Relaxed structures from a DFT study of these cases:
- the reaction C3H9Si* + H2 → C3H10Si + H* at a full inhibitor layer of (dimethylamino)trimethylsilane (bound by SiMe3(NMe2) + H* → SiC3H9* + C2H7N; 3.4 per nm²) on amorphous TiO2 with 4.1 OH per nm²
- the reaction C3H9OSi* + H2 → C3H10OSi + H* at a full inhibitor layer of (dimethylamino)trimethylsilane (bound by SiMe3(NMe2) + H* → SiC3H9* + C2H7N; 3.4 per nm²) on amorphous TiO2 with 4.1 OH per nm²
- H2 adsorbed on a full inhibitor layer of (dimethylamino)trimethylsilane (bound by SiMe3(NMe2) + H* → SiC3H9* + C2H7N; 3.4 per nm²) on amorphous TiO2 with 4.1 OH per nm²

They can include metastable forms and reference structures, such as a clean host or a free molecule. Learned potentials proposed many of the starting structures, and made any amorphous part.

A slab (C15H46O75Si5Ti36), relaxed in r2SCAN+rVV10 with the first 47 atoms held:
177
Lattice="13 0 0 -6.5 11.2583 0 0 0 32.5" pbc="T T F"
O 7.145 3.862 6
O -3.152 5.491 6.403
O 4.19 3.112 6.476
O 3.922 0.177 6.751
Ti 8.773 4.061 6.781
O -2.293 8.465 6.923
O 9.6 2.466 7.042
Ti 5.65 3.967 7.07
Ti -2.344 6.75 7.476
Ti 3.905 1.723 7.724
O 5.365 5.664 7.66
Ti -2.189 10.043 7.885
O -0.652 6.258 7.987
Ti 9.406 1.253 8.396
O 8.118 4.448 8.43
O 4.618 8.38 8.356
O 4.009 11.092 8.418
O 5.609 2.754 8.466
O 7.615 0.843 8.588
O 2.293 1.978 8.579
O -0.467 9.516 8.633
O -3.709 9.711 8.83
Ti 5.281 6.845 9.042
O 4.681 0.531 9.054
O -3.212 6.684 9.059
O 7.301 7.459 9.077
O 1.489 4.777 9.332
O 6.505 10.214 9.358
Ti 4.756 9.804 9.48
Ti 6.247 1.338 9.596
Ti 8.244 5.801 9.605
Ti 0.101 5.889 9.558
Ti -5.105 9.102 9.731
O 9.809 2.031 9.945
O 3.756 6.204 9.909
Ti 1.299 1.832 10.098
Ti 0.307 9.35 10.187
O 2.165 9.78 10.227
O -0.526 1.768 10.281
O 6.402 5.481 10.282
O 0.693 7.411 10.531
Ti 2.87 4.807 10.566
O -1.097 5.112 10.661
O 4.293 3.589 10.766
O 5.373 8.192 10.752
O -0.17 11.157 10.923
O 1.778 0.325 10.963
O 6.778 2.585 11.073
Ti 10.978 1.404 11.2
O 8.901 5.042 11.152
O 1.815 3.073 11.342
O -1.379 8.971 11.252
O 4.438 10.672 11.291
O -4.341 8.809 11.425
Ti 5.802 4.254 11.45
Ti -2.455 4.944 11.835
Ti 2.686 10.108 11.956
O 8.877 0.708 12.063
O 10.753 3.063 12.097
O 1.926 5.516 12.085
Ti 1.485 7.285 12.307
Ti 5.069 7.486 12.339
Ti -2.776 8.587 12.337
O 4.634 5.588 12.438
O 3.115 8.078 12.365
O 0.935 9.36 12.437
O -2.44 6.758 12.545
Ti 7.57 1.817 12.624
Ti 2.122 -0.001 12.702
Ti -0.702 10.482 12.651
O -2.67 10.665 12.725
O 6.802 6.956 12.953
O 11.836 1.165 13.108
Ti 1.791 3.303 13.196
O 6.246 3.913 13.344
O 6.414 0.703 13.502
O -5.675 10.244 13.512
O 2.028 1.556 13.593
O 5.374 8.84 13.585
O 8.506 2.803 13.798
O -2.272 4.723 13.792
Ti -1.536 2.973 13.889
O 0.186 3.635 13.924
O 0.512 6.929 13.915
O -1.253 9.116 13.899
O 3.441 10.435 13.941
Ti 5.373 10.748 13.886
H 0.232 6.006 14.027
Ti 7.278 8.293 14.032
O -3.828 8.14 14.068
O 3.208 3.925 14.167
Ti 4.722 4.848 14.206
Ti -2.983 6.412 14.423
Ti 7.599 3.974 14.925
O 8.472 5.532 15
O 4.404 6.427 15.034
Ti -0.492 8.317 15.295
O 1.26 8.993 15.424
H 4.46 1.443 15.546
O 10.855 2.432 15.489
O -1.668 6.816 15.527
Ti 2.735 9.961 15.589
H -3.96 11.026 15.635
O 5.768 11.074 15.578
O 6.756 7.965 15.749
O 5.799 4.179 15.774
H 0.982 2.41 16.067
H 6.032 1.095 16.276
Ti 5.08 7.536 16.321
O 8.158 3.083 16.413
O 3.972 8.945 16.436
H -4.502 9.534 16.428
O 8.995 0.253 16.505
C 5.043 1.52 16.469
C -4.478 10.621 16.505
H 2.749 3.791 16.573
Ti 9.547 1.974 16.677
Si 0.359 0.138 16.813
O -1.076 9.161 16.783
C 0.576 1.97 16.979
Si 5.138 3.28 17.055
H 4.558 0.884 17.213
H -0.356 2.478 17.22
C 3.447 3.981 17.386
H -3.855 10.862 17.371
H 3.497 5.056 17.559
H 1.287 2.16 17.786
H -2.626 5.35 17.81
O 5.083 6.843 17.99
H 0.991 7.284 18.035
O 10.17 2.286 18.335
H 3.041 3.525 18.293
H -0.572 6.489 18.26
H 6.016 9.636 18.336
H 8.74 5.061 18.402
Si -0.822 8.951 18.401
C 6.127 10.72 18.379
H 7.086 2.849 18.535
H 1.169 10.439 18.509
C 6.163 3.42 18.603
C 0.059 7.31 18.61
H 5.147 11.162 18.572
C 9.79 5.103 18.702
H -3.176 8.266 18.737
H 6.414 4.46 18.824
H 6.201 0.05 18.942
C 0.223 10.354 19.048
H -0.229 3.959 19.125
H -6.224 10.955 19.227
H 2.644 8.344 19.323
C -2.475 8.916 19.267
H -2.918 9.914 19.318
H 5.581 3.028 19.443
H -3.093 5.928 19.41
H 3.977 9.492 19.362
Si 10.35 3.495 19.461
Si 4.757 7.114 19.6
H 0.316 7.112 19.654
C 3.604 8.566 19.793
C -0.851 3.593 19.944
H 2.889 5.51 19.924
H 6.959 8.2 20.007
H 0.453 10.213 20.108
H -0.471 2.613 20.244
H 4.429 4.724 20.289
H -2.378 8.547 20.291
C 3.876 5.659 20.366
H 7.018 6.475 20.365
C 6.399 7.373 20.447
H 8.256 2.992 20.688
H -0.723 4.275 20.789
C 9.315 3.053 20.946
H 3.413 8.74 20.856
H 9.617 2.087 21.356
H 3.73 5.872 21.43
H 6.263 7.587 21.51
H 9.426 3.801 21.736

A slab (C15H48O75Si5Ti36), relaxed in r2SCAN+rVV10 with the first 47 atoms held:
179
Lattice="13 0 0 -6.5 11.2583 0 0 0 32.5" pbc="T T F"
O 7.145 3.862 6
O -3.152 5.491 6.403
O 4.19 3.112 6.476
O 3.922 0.177 6.751
Ti 8.773 4.061 6.781
O -2.293 8.465 6.923
O 9.6 2.466 7.042
Ti 5.65 3.967 7.07
Ti -2.344 6.75 7.476
Ti 3.905 1.723 7.724
O 5.365 5.664 7.66
Ti -2.189 10.043 7.885
O -0.652 6.258 7.987
Ti 9.406 1.253 8.396
O 8.118 4.448 8.43
O 4.618 8.38 8.356
O 4.009 11.092 8.418
O 5.609 2.754 8.466
O 7.615 0.843 8.588
O 2.293 1.978 8.579
O -0.467 9.516 8.633
O -3.709 9.711 8.83
Ti 5.281 6.845 9.042
O 4.681 0.531 9.054
O -3.212 6.684 9.059
O 7.301 7.459 9.077
O 1.489 4.777 9.332
O 6.505 10.214 9.358
Ti 4.756 9.804 9.48
Ti 6.247 1.338 9.596
Ti 8.244 5.801 9.605
Ti 0.101 5.889 9.558
Ti -5.105 9.102 9.731
O 9.809 2.031 9.945
O 3.756 6.204 9.909
Ti 1.299 1.832 10.098
Ti 0.307 9.35 10.187
O 2.165 9.78 10.227
O -0.526 1.768 10.281
O 6.402 5.481 10.282
O 0.693 7.411 10.531
Ti 2.87 4.807 10.566
O -1.097 5.112 10.661
O 4.293 3.589 10.766
O 5.373 8.192 10.752
O -0.17 11.157 10.923
O 1.778 0.325 10.963
O 6.78 2.586 11.069
Ti 10.977 1.405 11.201
O 8.903 5.046 11.152
O 1.816 3.071 11.344
O -1.373 8.97 11.264
O 4.44 10.672 11.292
Ti 5.803 4.253 11.449
O -4.338 8.808 11.424
Ti -2.453 4.947 11.837
Ti 2.686 10.109 11.955
O 8.879 0.71 12.058
O 10.754 3.066 12.096
O 1.925 5.518 12.085
Ti 1.486 7.285 12.307
Ti 5.069 7.483 12.338
Ti -2.778 8.589 12.342
O 4.634 5.584 12.439
O 3.115 8.077 12.363
O 0.936 9.361 12.44
O -2.438 6.761 12.549
Ti 7.572 1.819 12.62
Ti -0.697 10.477 12.657
O -2.672 10.659 12.729
Ti -4.378 11.252 12.701
O 6.802 6.953 12.952
O 11.832 1.165 13.109
Ti 1.792 3.293 13.198
O 6.249 3.907 13.34
O 6.418 0.706 13.499
O -5.68 10.239 13.507
O 2.031 1.548 13.596
O 5.37 8.832 13.587
O 8.514 2.804 13.79
O -2.266 4.725 13.795
Ti -1.538 2.972 13.891
O 0.187 3.623 13.922
O 0.512 6.942 13.918
O -1.247 9.13 13.924
O 3.44 10.436 13.937
Ti 5.371 10.743 13.877
H 0.254 6.016 14.049
Ti 7.274 8.289 14.035
O -3.83 8.142 14.069
O 3.208 3.922 14.166
Ti 4.724 4.841 14.206
Ti -2.983 6.414 14.425
Ti 7.604 3.971 14.918
O 8.472 5.532 14.997
O 4.404 6.416 15.039
Ti -0.484 8.32 15.315
O 1.264 9.01 15.425
H 4.546 1.422 15.489
O 10.861 2.44 15.497
O -1.675 6.826 15.533
Ti 2.743 9.969 15.59
H -3.979 11.113 15.635
O 5.756 11.057 15.573
O 5.802 4.166 15.768
O 6.755 7.96 15.752
H 0.845 2.41 16.151
H 6.089 1.061 16.272
Ti 5.079 7.528 16.323
C 5.094 1.485 16.434
O 8.16 3.079 16.406
H 0.196 5.285 16.424
O 3.965 8.932 16.432
H -4.458 9.56 16.355
O 9.022 0.256 16.522
H 2.762 3.636 16.541
H 0.929 5.199 16.535
C -4.478 10.642 16.483
Ti 9.557 1.985 16.689
Si 0.335 0.088 16.826
O -1.038 9.139 16.828
Si 5.158 3.24 17.038
H 4.579 0.84 17.149
C 0.5 1.918 17.062
C 3.443 3.892 17.35
H -0.436 2.382 17.365
H -3.865 10.864 17.362
H 3.447 4.975 17.475
H 1.241 2.105 17.843
H -2.563 5.416 17.779
O 5.073 6.833 17.991
O 10.166 2.334 18.346
H 3.049 3.458 18.272
H 8.774 5.118 18.289
H 1.089 7.469 18.332
H 6.123 9.487 18.306
C 6.113 10.578 18.354
H 7.091 2.839 18.544
Si -0.808 9.071 18.462
H 1.132 10.627 18.491
H 5.082 10.903 18.507
C 6.166 3.409 18.594
C 9.808 5.168 18.64
H -0.444 6.614 18.556
H 6.414 4.454 18.791
H -3.161 8.372 18.778
H 6.14 0.221 18.876
C 0.126 7.497 18.853
H 3.221 8.906 18.964
C 0.185 10.545 19.029
H -0.228 4.012 19.119
H 6.697 10.874 19.231
H -3.117 5.997 19.349
C -2.479 9.051 19.296
H -2.936 10.043 19.302
H 5.581 3.036 19.439
Si 10.344 3.571 19.442
Si 4.746 7.051 19.609
H 2.744 5.594 19.812
C -0.862 3.676 19.943
H 0.334 7.418 19.924
C 3.739 8.606 19.878
H 4.211 4.66 20.135
H 7.012 7.938 20.084
H 0.412 10.461 20.096
H 4.351 9.45 20.197
H -0.487 2.706 20.28
C 3.735 5.63 20.271
H -2.396 8.721 20.335
H 6.945 6.201 20.391
C 6.389 7.137 20.489
H 2.981 8.429 20.646
H 8.236 3.105 20.661
H -0.74 4.386 20.765
C 9.292 3.175 20.928
H 3.592 5.785 21.345
H 9.589 2.222 21.373
H 6.248 7.331 21.555
H 9.394 3.948 21.695

A slab (C15H48O75Si5Ti36), relaxed in r2SCAN+rVV10 with the first 47 atoms held:
179
Lattice="13 0 0 -6.5 11.2583 0 0 0 32.5" pbc="T T F"
O 7.145 3.862 6
O -3.152 5.491 6.403
O 4.19 3.112 6.476
O 3.922 0.177 6.751
Ti 8.773 4.061 6.781
O -2.293 8.465 6.923
O 9.6 2.466 7.042
Ti 5.65 3.967 7.07
Ti -2.344 6.75 7.476
Ti 3.905 1.723 7.724
O 5.365 5.664 7.66
Ti -2.189 10.043 7.885
O -0.652 6.258 7.987
Ti 9.406 1.253 8.396
O 8.118 4.448 8.43
O 4.618 8.38 8.356
O 4.009 11.092 8.418
O 5.609 2.754 8.466
O 7.615 0.843 8.588
O 2.293 1.978 8.579
O -0.467 9.516 8.633
O -3.709 9.711 8.83
Ti 5.281 6.845 9.042
O 4.681 0.531 9.054
O -3.212 6.684 9.059
O 7.301 7.459 9.077
O 1.489 4.777 9.332
O 6.505 10.214 9.358
Ti 4.756 9.804 9.48
Ti 6.247 1.338 9.596
Ti 8.244 5.801 9.605
Ti 0.101 5.889 9.558
Ti -5.105 9.102 9.731
O 9.809 2.031 9.945
O 3.756 6.204 9.909
Ti 1.299 1.832 10.098
Ti 0.307 9.35 10.187
O 2.165 9.78 10.227
O -0.526 1.768 10.281
O 6.402 5.481 10.282
O 0.693 7.411 10.531
Ti 2.87 4.807 10.566
O -1.097 5.112 10.661
O 4.293 3.589 10.766
O 5.373 8.192 10.752
O -0.17 11.157 10.923
O 1.778 0.325 10.963
O 6.78 2.584 11.073
Ti 10.978 1.408 11.2
O 8.901 5.043 11.152
O 1.814 3.073 11.342
O -1.376 8.969 11.262
O 4.436 10.677 11.288
Ti 5.805 4.252 11.45
O -4.34 8.807 11.426
Ti -2.456 4.945 11.835
Ti 2.686 10.117 11.953
O 8.868 0.713 12.061
O 10.748 3.064 12.1
O 1.929 5.515 12.087
Ti 1.488 7.286 12.305
Ti 5.07 7.486 12.339
Ti -2.778 8.59 12.342
O 4.641 5.585 12.442
O 3.115 8.077 12.364
O 0.935 9.359 12.438
O -2.44 6.76 12.549
Ti 7.565 1.823 12.635
Ti 2.127 0.005 12.703
Ti -0.698 10.476 12.656
O -2.67 10.663 12.726
O 6.805 6.961 12.946
O 11.843 1.171 13.106
Ti 1.798 3.311 13.196
O 6.257 3.903 13.341
O 6.41 0.704 13.501
O -5.673 10.248 13.51
O 2.033 1.562 13.591
O 5.376 8.842 13.58
O 8.51 2.775 13.835
O -2.276 4.722 13.792
Ti -1.529 2.977 13.892
O 0.193 3.643 13.925
O 0.515 6.928 13.915
O -1.255 9.127 13.923
O 3.45 10.437 13.918
Ti 5.382 10.753 13.88
H 0.226 6.007 14.021
Ti 7.28 8.297 14.026
O -3.826 8.145 14.073
O 3.219 3.927 14.167
Ti 4.735 4.845 14.208
Ti -2.983 6.414 14.423
Ti 7.61 3.972 14.939
O 8.456 5.54 14.969
O 4.415 6.422 15.041
Ti -0.482 8.3 15.301
O 1.264 8.999 15.386
H 4.532 1.417 15.536
O 10.883 2.441 15.498
O -1.655 6.802 15.515
Ti 2.73 9.97 15.558
O 5.762 11.082 15.575
O 6.748 7.985 15.743
H -3.959 11.204 15.659
O 5.808 4.165 15.774
H 0.843 2.459 16.161
H 6.094 1.091 16.294
Ti 5.073 7.555 16.316
H -4.45 9.621 16.299
O 8.956 0.28 16.429
O 3.952 8.956 16.431
C 5.095 1.499 16.47
O 8.202 3.139 16.452
C -4.469 10.695 16.479
H 2.756 3.727 16.567
Ti 9.556 1.975 16.664
Si 0.341 0.131 16.827
O -1.005 9.082 16.85
C 0.504 1.962 17.071
Si 5.155 3.262 17.055
H 4.607 0.852 17.202
H 8.596 7.267 17.2
H -0.427 2.429 17.389
C 3.454 3.943 17.373
H -3.685 7.359 17.375
H -3.865 10.871 17.376
H 3.487 5.022 17.524
H 1.256 2.135 17.844
O 5.097 6.878 17.99
H 1.475 7.56 17.975
H 0.052 6.532 18.213
O 10.177 2.138 18.34
H 3.057 3.501 18.291
H 6.127 9.519 18.282
H 1.21 10.697 18.344
Si -0.552 8.936 18.433
C 6.135 10.608 18.354
H 7.097 2.865 18.546
H 5.113 10.947 18.534
C 6.172 3.435 18.604
C 0.562 7.434 18.565
H -2.413 5.195 18.68
H 6.421 4.48 18.797
H 8.88 4.849 18.934
H 6.195 0.084 18.968
H 3.376 9.033 18.991
C 0.354 10.47 18.983
H -6.256 10.876 19.223
H -2.569 7.758 19.296
H -2.792 9.508 19.317
C 9.87 4.767 19.387
H 5.592 3.061 19.453
C -2.069 8.708 19.493
Si 4.828 7.108 19.617
H 0.866 7.257 19.6
H -0.249 3.375 19.701
Si 10.302 2.992 19.755
H 2.849 5.632 19.864
C 3.835 8.67 19.913
H 7.119 7.981 20.003
H 0.722 10.348 20.006
H 4.327 4.723 20.199
H 9.882 5.384 20.29
C 3.84 5.69 20.319
H 7.043 6.25 20.334
H 4.451 9.478 20.309
C -0.944 2.864 20.371
C 6.5 7.193 20.439
H -0.628 1.821 20.451
H 3.033 8.474 20.629
H -1.799 8.73 20.553
H 8.1 2.285 20.656
C 9.137 2.228 20.993
H 9.38 1.174 21.146
H -0.852 3.319 21.36
H 3.701 5.866 21.39
H 6.397 7.4 21.507
H 9.204 2.733 21.96

A slab (C15H46O75Si5Ti36), relaxed in r2SCAN+rVV10 with the first 47 atoms held:
177
Lattice="13 0 0 -6.5 11.2583 0 0 0 32.5" pbc="T T F"
O 7.145 3.862 6
O -3.152 5.491 6.403
O 4.19 3.112 6.476
O 3.922 0.177 6.751
Ti 8.773 4.061 6.781
O -2.293 8.465 6.923
O 9.6 2.466 7.042
Ti 5.65 3.967 7.07
Ti -2.344 6.75 7.476
Ti 3.905 1.723 7.724
O 5.365 5.664 7.66
Ti -2.189 10.043 7.885
O -0.652 6.258 7.987
Ti 9.406 1.253 8.396
O 8.118 4.448 8.43
O 4.618 8.38 8.356
O 4.009 11.092 8.418
O 5.609 2.754 8.466
O 7.615 0.843 8.588
O 2.293 1.978 8.579
O -0.467 9.516 8.633
O -3.709 9.711 8.83
Ti 5.281 6.845 9.042
O 4.681 0.531 9.054
O -3.212 6.684 9.059
O 7.301 7.459 9.077
O 1.489 4.777 9.332
O 6.505 10.214 9.358
Ti 4.756 9.804 9.48
Ti 6.247 1.338 9.596
Ti 8.244 5.801 9.605
Ti 0.101 5.889 9.558
Ti -5.105 9.102 9.731
O 9.809 2.031 9.945
O 3.756 6.204 9.909
Ti 1.299 1.832 10.098
Ti 0.307 9.35 10.187
O 2.165 9.78 10.227
O -0.526 1.768 10.281
O 6.402 5.481 10.282
O 0.693 7.411 10.531
Ti 2.87 4.807 10.566
O -1.097 5.112 10.661
O 4.293 3.589 10.766
O 5.373 8.192 10.752
O -0.17 11.157 10.923
O 1.778 0.325 10.963
O 6.779 2.585 11.073
Ti 10.978 1.405 11.201
O 8.901 5.043 11.152
O 1.814 3.072 11.344
O -1.378 8.97 11.254
O 4.438 10.674 11.292
O -4.339 8.807 11.424
Ti 5.803 4.254 11.45
Ti -2.455 4.945 11.835
Ti 2.685 10.109 11.955
O 8.875 0.711 12.06
O 10.751 3.064 12.098
O 1.925 5.517 12.085
Ti 1.485 7.285 12.307
Ti 5.068 7.485 12.339
Ti -2.775 8.587 12.339
O 4.634 5.586 12.437
O 3.113 8.078 12.364
O 0.934 9.36 12.437
O -2.44 6.759 12.547
Ti 7.571 1.819 12.626
Ti 2.123 -0.001 12.702
Ti -0.701 10.481 12.651
O -2.671 10.665 12.725
O 6.801 6.954 12.955
O 11.839 1.168 13.107
Ti 1.792 3.301 13.197
O 6.251 3.914 13.344
O 6.414 0.704 13.501
O -5.676 10.242 13.509
O 2.026 1.554 13.596
O 5.371 8.838 13.583
O 8.507 2.799 13.806
O -2.27 4.724 13.793
Ti -1.533 2.974 13.892
O 0.189 3.634 13.931
O 0.511 6.93 13.917
O -1.257 9.117 13.902
O 3.441 10.436 13.932
Ti 5.373 10.747 13.876
H 0.23 6.007 14.028
Ti 7.276 8.292 14.034
O -3.831 8.139 14.07
O 3.214 3.922 14.161
Ti 4.725 4.848 14.206
Ti -2.983 6.412 14.426
Ti 7.601 3.974 14.93
O 8.473 5.532 15.004
O 4.406 6.425 15.034
Ti -0.494 8.317 15.298
O 1.256 9 15.413
H 4.507 1.429 15.52
O 10.86 2.435 15.492
O -1.67 6.817 15.53
Ti 2.732 9.964 15.578
H -3.964 11.112 15.646
O 5.762 11.066 15.57
O 5.798 4.174 15.774
O 6.75 7.971 15.751
H 0.863 2.423 16.14
H 6.066 1.088 16.28
Ti 5.074 7.538 16.322
O 8.163 3.093 16.423
O 3.957 8.94 16.43
H -4.46 9.56 16.355
O 8.988 0.256 16.492
C 5.071 1.505 16.455
H 2.741 3.695 16.546
C -4.474 10.642 16.488
Ti 9.547 1.973 16.673
Si 0.342 0.102 16.821
O -1.061 9.156 16.795
Si 5.136 3.264 17.046
C 0.516 1.933 17.051
H 4.574 0.861 17.185
H -0.42 2.399 17.354
C 3.427 3.934 17.356
H -3.865 10.856 17.372
H 3.439 5.016 17.493
H 1.256 2.117 17.832
H -2.627 5.324 17.972
O 5.066 6.845 17.99
H 1.109 7.388 18.085
O 10.17 2.251 18.336
H 3.029 3.495 18.274
H -0.424 6.521 18.268
H 6.077 9.516 18.288
C 6.106 10.605 18.348
Si -0.783 8.973 18.413
H 7.082 2.87 18.532
H 8.725 5.001 18.507
H 1.148 10.54 18.478
H 5.087 10.966 18.501
C 6.146 3.419 18.603
C 0.162 7.369 18.635
H 6.373 4.463 18.83
C 9.766 5.038 18.837
H -3.093 8.177 18.803
H 6.16 0.092 18.953
H 3.02 8.761 19.023
C 0.22 10.416 19.04
H 6.7 10.874 19.226
H -0.257 3.912 19.251
C -2.427 8.893 19.291
H -2.923 9.866 19.291
H 5.572 3.009 19.439
Si 10.325 3.398 19.527
H -3.141 5.833 19.582
Si 4.746 7.074 19.608
H 0.402 7.181 19.685
H 2.775 5.586 19.865
C 3.691 8.596 19.869
C -0.886 3.498 20.042
H 7.007 8.003 20.019
H 4.276 9.505 20.006
H 0.482 10.281 20.093
H 4.262 4.675 20.152
H -0.493 2.513 20.304
C 3.777 5.638 20.299
H -2.304 8.586 20.334
H 6.955 6.286 20.418
C 6.392 7.221 20.471
H 8.226 2.775 20.694
H 3.071 8.456 20.759
H -0.784 4.142 20.92
C 9.28 2.849 20.969
H 9.602 1.864 21.318
H 3.661 5.794 21.376
H 6.258 7.47 21.527
H 9.363 3.544 21.808

A slab (C12H38O74Si4Ti36), relaxed in r2SCAN+rVV10 with the first 47 atoms held:
164
Lattice="13 0 0 -6.5 11.2583 0 0 0 32.5" pbc="T T F"
O 7.145 3.862 6
O -3.152 5.491 6.403
O 4.19 3.112 6.476
O 3.922 0.177 6.751
Ti 8.773 4.061 6.781
O -2.293 8.465 6.923
O 9.6 2.466 7.042
Ti 5.65 3.967 7.07
Ti -2.344 6.75 7.476
Ti 3.905 1.723 7.724
O 5.365 5.664 7.66
Ti -2.189 10.043 7.885
O -0.652 6.258 7.987
Ti 9.406 1.253 8.396
O 8.118 4.448 8.43
O 4.618 8.38 8.356
O 4.009 11.092 8.418
O 5.609 2.754 8.466
O 7.615 0.843 8.588
O 2.293 1.978 8.579
O -0.467 9.516 8.633
O -3.709 9.711 8.83
Ti 5.281 6.845 9.042
O 4.681 0.531 9.054
O -3.212 6.684 9.059
O 7.301 7.459 9.077
O 1.489 4.777 9.332
O 6.505 10.214 9.358
Ti 4.756 9.804 9.48
Ti 6.247 1.338 9.596
Ti 8.244 5.801 9.605
Ti 0.101 5.889 9.558
Ti -5.105 9.102 9.731
O 9.809 2.031 9.945
O 3.756 6.204 9.909
Ti 1.299 1.832 10.098
Ti 0.307 9.35 10.187
O 2.165 9.78 10.227
O -0.526 1.768 10.281
O 6.402 5.481 10.282
O 0.693 7.411 10.531
Ti 2.87 4.807 10.566
O -1.097 5.112 10.661
O 4.293 3.589 10.766
O 5.373 8.192 10.752
O -0.17 11.157 10.923
O 1.778 0.325 10.963
O 6.78 2.582 11.077
Ti 10.978 1.404 11.2
O 8.898 5.035 11.15
O -1.382 8.972 11.248
O 1.813 3.076 11.341
O 4.432 10.677 11.286
Ti 5.805 4.253 11.448
O -4.345 8.815 11.426
Ti -2.458 4.943 11.831
Ti 2.684 10.114 11.955
O 8.866 0.714 12.066
O 10.75 3.061 12.1
O 1.931 5.516 12.088
Ti 1.488 7.287 12.305
Ti 5.074 7.492 12.345
Ti -2.778 8.591 12.335
O 4.648 5.588 12.439
O 3.116 8.082 12.369
O 0.933 9.359 12.435
O -2.449 6.759 12.536
Ti 7.564 1.824 12.64
Ti -0.704 10.481 12.646
Ti 2.122 0.003 12.704
O -2.672 10.67 12.72
O 6.804 6.97 12.958
O 11.836 1.167 13.113
Ti 1.796 3.315 13.193
O 6.268 3.91 13.339
O 6.407 0.705 13.5
O -5.675 10.255 13.529
O 2.029 1.567 13.582
O 5.375 8.85 13.592
O -2.28 4.721 13.788
O 8.508 2.765 13.857
Ti -1.526 2.98 13.889
O 0.19 3.644 13.929
O 0.505 6.921 13.905
O -1.258 9.112 13.888
O 3.44 10.444 13.94
Ti 5.378 10.758 13.906
H 0.227 5.998 14.016
Ti 7.278 8.303 14.045
O -3.827 8.151 14.068
O 3.222 3.928 14.154
Ti 4.738 4.845 14.207
Ti -2.989 6.417 14.411
Ti 7.606 3.984 14.936
O 8.455 5.55 14.976
O 4.417 6.431 15.018
Ti -0.499 8.307 15.283
O 1.254 8.982 15.403
O 10.883 2.436 15.501
O -1.675 6.808 15.513
H 2.514 0.162 15.634
H 4.762 1.325 15.593
Ti 2.716 9.961 15.573
O 5.767 11.103 15.597
O 5.811 4.167 15.77
O 6.757 7.982 15.763
H -4.355 9.776 16.2
Ti 5.069 7.547 16.311
H 6.298 1.091 16.433
H 0.604 2.582 16.372
O 3.96 8.958 16.416
C -4.438 10.837 16.437
O 8.931 0.266 16.471
C 5.28 1.468 16.547
O 8.187 3.151 16.463
H 2.803 3.385 16.518
Ti 9.513 1.965 16.589
O -1.097 9.13 16.772
Si 0.341 0.148 16.856
Si 5.212 3.248 17.075
C 0.373 1.964 17.241
H 4.781 0.829 17.279
C 3.443 3.772 17.309
H 3.334 4.857 17.342
H -3.824 11.007 17.327
H -0.573 2.308 17.659
H 0.918 7.214 17.925
H 1.151 2.135 17.988
O 5.008 6.831 17.963
H -0.586 6.309 18.132
H 10.1 2.11 18.192
H 6.184 9.431 18.224
H 3.076 3.381 18.261
H -3.264 7.783 18.41
Si -0.994 8.748 18.379
C 6.209 10.513 18.355
C -0.009 7.158 18.507
H 7.152 3.086 18.627
C 6.175 3.564 18.635
H 5.204 10.861 18.601
H 6.319 4.633 18.795
H 0.826 10.384 18.769
H 2.561 8.436 19.015
C -2.715 8.483 19.045
H -3.283 9.415 19.082
H -6.144 10.729 19.21
H -0.73 11.055 19.246
C -0.125 10.146 19.253
H 3.905 9.5 19.418
H 5.609 3.167 19.482
H 0.275 6.94 19.54
Si 4.551 7.08 19.55
H 2.64 5.498 19.652
C 3.424 8.558 19.674
H -2.689 8.068 20.056
H 6.748 8.082 20.134
H 4.129 4.688 20.157
C 3.578 5.627 20.196
H 0.085 9.892 20.296
C 6.114 7.293 20.544
H 6.699 6.37 20.556
H 3.044 8.639 20.696
H 3.327 5.824 21.243
H 5.882 7.552 21.58
